Relaxed surfaces of NbO5Li5 (P-1)

Miller indices refer to the conventional cell with roughly a = 5.8 Å, b = 5.9 Å, c = 7.3 Å, alpha = 85.7°, beta = 86.2°, gamma = 59.8°. A slab's termination, or an adsorbate's site, needn't be the most stable one. Unless it was free, the lattice is the bulk crystal's, which may come from another functional.

A (011) slab (30 Li, 6 Nb and 30 O atoms), relaxed in r2SCAN:
66
Lattice="5.8596 0 0 2.4669 8.6953 0 0 0 25.9954" pbc="T T F"
O 1.384 0.354 7.313
Li 5.132 2.154 7.268
Li 5.376 7.853 7.508
O 3.619 3.375 7.584
O 4.024 0.711 7.746
Li 2.069 4.627 7.738
O 6.719 3.1 7.771
O 6.492 6.199 7.799
Li 8.057 8.331 7.833
Nb 2.373 1.859 7.897
Li 5.325 4.472 7.898
Li 3.89 0.377 9.641
Li 3.67 3.618 9.707
O 2.257 4.966 9.716
Nb 6.708 6.361 9.665
O 2.377 1.795 9.767
Li 1 3.44 9.837
O 7.959 7.813 9.803
O 5.292 4.757 9.905
O 5.188 7.566 9.922
Li 3.777 6.187 10.047
Li 1.291 0.098 10.167
Li 2.379 2.103 11.744
Li 2.249 4.785 11.655
O 4.074 3.052 11.779
O 6.64 6.135 11.831
O 6.805 3.354 11.894
Nb 5.217 4.554 11.997
O 3.797 5.915 12.035
Li 5.066 7.437 11.958
O 1.146 0.353 12.078
Li 5.623 1.818 12.15
Li 2.415 7.304 12.123
Li 0.913 3.142 13.846
O 5.389 4.607 13.917
Li 6.588 6.351 13.873
Nb 1.319 0.406 13.998
Li 3.937 6.218 14.037
O 5.206 7.74 13.96
O 5.59 1.606 14.101
O 2.462 1.908 14.216
O 2.363 7.52 14.165
Li 4.287 0.175 14.34
Li 4.157 2.856 14.251
Li 5.245 4.862 15.828
Li 5.226 7.468 15.949
O 1.244 0.202 16.09
O 3.815 6.089 16.073
Li 5.536 1.52 16.158
O 4.159 3.164 16.228
O 6.903 5.842 16.192
Li 2.866 1.342 16.289
Nb 2.295 7.294 16.33
O 6.746 8.689 16.279
Li 2.646 4.583 16.354
Li 1.21 0.488 18.097
Nb 4.163 3.101 18.099
O 5.677 1.859 18.224
O 2.512 4.249 18.249
Li 6.806 5.324 18.163
O 2.511 7.455 18.197
Li 4.467 0.333 18.257
O 2.917 1.585 18.411
Li 3.627 5.802 18.487
Li 1.404 2.806 18.728
O 5.152 4.605 18.682

A (11-1) slab (30 Li, 6 Nb and 30 O atoms), relaxed in r2SCAN:
66
Lattice="5.8093 0 0 -2.8767 9.261 0 0 0 25.1652" pbc="T T F"
Li -0.645 8.528 7.325
O 0.615 0.678 7.538
Li 4.913 1.982 7.549
O 3.411 3.733 7.455
Li 2.333 5.711 7.509
O -2.153 7.158 7.505
Li -0.652 6.045 7.616
O 0.918 7.087 7.595
O 3.677 0.526 7.728
Li 2.242 1.834 7.668
Nb 2.28 8.489 7.921
Nb 3.647 3.902 9.281
O -0.774 2.513 9.444
O -0.801 5.3 9.437
Li 3.587 6.681 9.487
Li 3.687 1.101 9.638
Li 0.646 1.207 9.578
O 2.212 2.421 9.627
O 2.248 5.276 9.554
Li 0.789 6.513 9.647
Li 0.714 3.86 9.729
O 2.503 8.395 9.747
Li -0.71 2.396 11.411
O 3.59 3.808 11.522
Li 2.1 5.134 11.528
O 0.382 7.01 11.49
Li 2.185 9.007 11.544
O 3.573 0.94 11.552
Li -0.648 5.079 11.607
O 0.812 0.953 11.665
O 0.775 3.712 11.734
Li -0.652 8.78 11.681
Nb 2.181 2.334 11.823
Nb 0.701 7.035 13.342
O 2.107 5.657 13.431
Li 3.534 0.589 13.484
O 2.07 8.416 13.5
Li 0.697 0.361 13.622
Li 0.782 4.234 13.637
Li 3.53 4.29 13.558
O -0.708 5.56 13.643
O -0.69 8.429 13.614
O 2.5 2.359 13.675
Li 3.592 6.972 13.754
O 0.379 0.973 15.418
Li 2.168 5.508 15.436
Li 2.093 2.855 15.518
O 0.67 6.947 15.538
Li -0.805 8.267 15.528
O 0.634 4.093 15.611
Li 2.237 8.161 15.588
Li -0.705 2.687 15.678
O 3.683 4.069 15.728
O 3.656 6.855 15.721
Nb -0.765 5.466 15.884
Nb 0.602 0.879 17.244
O -0.795 8.842 17.437
Li 3.535 3.323 17.549
Li 0.64 7.534 17.497
O 1.964 2.281 17.57
Li -2.031 7.386 17.616
O 2.267 8.691 17.627
O 5.035 2.21 17.66
Li 0.549 3.657 17.656
O -0.529 5.635 17.71
Li 3.527 0.841 17.84

A (110) slab (30 Li, 6 Nb and 30 O atoms), relaxed in r2SCAN:
66
Lattice="5.8093 0 0 0.0354 7.3335 0 0 0 29.212" pbc="T T F"
O 0.747 3.585 7.509
Li 3.636 0.075 7.79
Li 0.824 7.152 7.761
O 2.128 1.026 8.213
O 5.189 0.902 8.352
Li 5.225 4.652 8.453
Li 2.172 4.76 8.622
Nb 0.784 2.325 8.806
O 3.795 5.884 9.018
O 0.768 5.902 9.17
Li 3.644 2.048 9.261
Li 2.22 7.175 9.818
O 5.145 3.238 9.869
O 2.112 3.275 9.916
Nb 5.135 6.89 10.131
Li 0.64 4.477 10.588
Li 3.729 4.233 10.703
O 3.673 0.724 10.801
O 0.671 0.868 10.755
Li 2.246 1.951 11.449
Li 5.018 2.032 11.429
O 5.275 5.761 11.618
O 3.35 3.639 12.494
Li 3.689 0.109 12.671
Li 0.644 0.246 12.673
O 5.02 1.418 13.317
O 2.201 1.222 13.436
Li 5.054 5.235 13.485
Li 2.255 4.956 13.561
Nb 3.628 2.61 14.035
O 0.826 6.18 14.249
O 3.596 6.239 14.208
Li 0.694 2.343 14.341
Li 5.071 0.165 14.871
O 2.203 3.603 15.004
O 4.974 3.662 14.963
Nb 2.172 7.232 15.177
Li 0.745 4.607 15.727
Li 3.544 4.886 15.651
O 3.563 1.286 15.776
O 0.744 1.09 15.895
Li 5.12 2.263 16.539
Li 2.075 2.399 16.541
O 2.449 6.203 16.718
O 0.525 4.081 17.594
Li 0.746 0.477 17.783
Li 3.518 0.557 17.763
O 2.091 1.784 18.411
O 5.093 1.64 18.457
Li 2.07 5.608 18.51
Li 5.159 5.364 18.624
Nb 0.664 2.952 19.081
O 0.654 6.603 19.343
O 3.687 6.567 19.296
Li 3.579 2.667 19.395
Li 2.12 0.461 19.951
O 5.032 3.939 20.042
O 2.005 3.958 20.194
Nb 4.98 0.183 20.406
Li 3.627 5.082 20.59
Li 0.575 5.189 20.759
O 0.575 1.606 20.86
O 3.636 1.482 20.999
Li 2.128 2.433 21.422
Li 4.976 2.69 21.451
O 5.053 6.257 21.703

A (010) slab (30 Li, 6 Nb and 30 O atoms), relaxed in r2SCAN:
66
Lattice="5.8596 0 0 -0.5056 7.3162 0 0 0 29.048" pbc="T T F"
O 3.692 2.414 7.536
Li 3.374 5.989 7.692
Li 0.328 6.274 7.658
O 4.664 7.237 8.203
Li 2.183 3.381 8.345
O 1.909 7.029 8.269
Li 4.912 3.627 8.597
O 0.647 4.666 8.708
Nb 3.752 1.159 8.841
O 3.392 4.727 9.13
Li 0.788 0.822 9.215
O 2.189 1.998 9.815
Li 4.652 6.048 9.772
Nb 1.79 5.649 9.945
O 4.962 2.149 10.02
Li 3.323 3.347 10.541
O 0.34 6.745 10.684
O 3.146 6.973 10.684
Li 0.757 2.862 10.793
Li 5.278 0.595 11.482
Li 2.123 0.731 11.46
O 1.854 4.501 11.454
O 0.676 2.018 12.538
Li 0.478 5.852 12.506
Li 3.163 6.033 12.476
Li 1.854 3.653 13.227
O 4.779 6.87 13.346
O 1.746 7.158 13.309
Li 5.115 3.159 13.444
O 3.55 4.391 13.845
Nb 0.841 0.949 14.122
O 0.427 4.561 14.139
Li 3.789 0.564 14.272
Li 1.736 5.841 14.776
O 5.098 1.845 14.909
Nb 4.684 5.457 14.926
O 1.975 2.015 15.203
Li 0.41 3.247 15.604
O 3.273 6.564 15.739
O 0.24 6.852 15.702
Li 3.67 2.752 15.821
Li 5.047 0.554 16.542
O 4.849 4.388 16.51
Li 2.362 0.373 16.572
O 3.671 1.905 17.594
Li 3.402 5.674 17.588
Li 0.247 5.811 17.566
Li 4.768 3.543 18.255
O 1.873 6.748 18.364
O 4.679 6.977 18.364
Li 2.201 3.059 18.507
O 0.563 4.257 19.028
Nb 3.735 0.756 19.103
O 3.336 4.407 19.233
Li 0.873 0.358 19.276
Li 4.737 5.583 19.833
O 2.133 1.679 19.918
Nb 1.773 5.247 20.207
O 4.878 1.74 20.34
Li 0.613 2.778 20.451
Li 3.342 3.024 20.703
O 0.355 6.484 20.845
O 3.11 6.693 20.779
Li 5.197 0.131 21.39
Li 2.151 0.417 21.356
O 1.833 3.991 21.512
